Crystal record: Fr2LuInI6 (Fm-3m)

Fr2LuInI6 was derived from Fr2YInI6 (Fm-3m; itself a constructed crystal) by replacing Y by Lu.

Structure relaxed by r2SCAN in our DFT code. Relaxed separately: the hybrid HSE06 (VASP), PBEsol (our DFT code) and LDA+SOC (VASP).

Computing times, on virtual CPUs of a shared AMD EPYC server
Method | k-points | One run
r2SCAN (our DFT code) | 3×3×3 | 32 s on 1 CPU
PBEsol (our DFT code) | 3×3×3 | 28 s on 1 CPU
LDA+SOC (VASP) | 3×3×3 | not given
r2SCAN+D3(BJ)-ATM (our DFT code) | 3×3×3 | 22 s on 1 CPU
DD-RSH-CAM (our DFT code) | 2×2×2 | 83 s on 2 CPUs
HSE06 (VASP) | 2×2×2 | not given
One run is the wall time to compute the 10-atom cell from scratch, at fixed geometry with those k-points, plus any analysis of its bands, orbitals and charges, which differs between methods. One run of DD-RSH-CAM (our DFT code) leaves out the run for its permittivity. Semilocal runs correct the energies, forces and stresses of HSE06 (VASP) for a coarse k-mesh, and a single run's time leaves them out.

The formation energy's elemental references include the I2 molecule. The HSE06 k-mesh is coarse, which can put its gap about 0.05 eV off.

The crystal is cubic (Fm-3m). Its primitive cell in extended XYZ format, in Å:
10
Lattice="0 6.2879 6.2879 6.2879 0 6.2879 6.2879 6.2879 0" pbc="T T T"
Lu 0 0 0
In 6.288 6.288 6.288
I 2.969 6.288 6.288
I 9.607 6.288 6.288
I 6.288 2.969 6.288
I 6.288 9.607 6.288
I 6.288 6.288 2.969
I 6.288 6.288 9.607
Fr 3.144 3.144 3.144
Fr 9.432 9.432 9.432

Lu has 6 I at 2.97 Å; In has 6 I at 3.32 Å.

Property | Method and value
Band gap (eV) | r2SCAN gives 2.83, HSE06 gives 3.30, PBEsol gives 2.25
Formation energy (eV/atom) | r2SCAN gives −1.582, HSE06 gives −1.462, PBEsol gives −1.401
Volume per atom (Å³) | r2SCAN gives 49.72, HSE06 gives 50.83, PBEsol gives 47.19, LDA+SOC gives 44.56
Bulk modulus (GPa) | PBEsol gives 15
Harmonic-mean electron mass (m_e) | r2SCAN gives 0.358, PBEsol gives 0.315
Harmonic-mean hole mass (m_e) | r2SCAN gives 0.52, PBEsol gives 0.46
Long-wavelength refractive index | r2SCAN gives 1.98, PBEsol gives 2.12
Shear modulus (GPa) | PBEsol gives 4

In r2SCAN the gap is direct; the valence edge is mainly I p and In s; the conduction edge is mainly In p and Lu d. SOGGA11 in the program VASP disagrees on the harmonic-mean hole mass, giving 2.85 m_e.

At 0 K, r2SCAN finds a vibration that is very soft or unstable.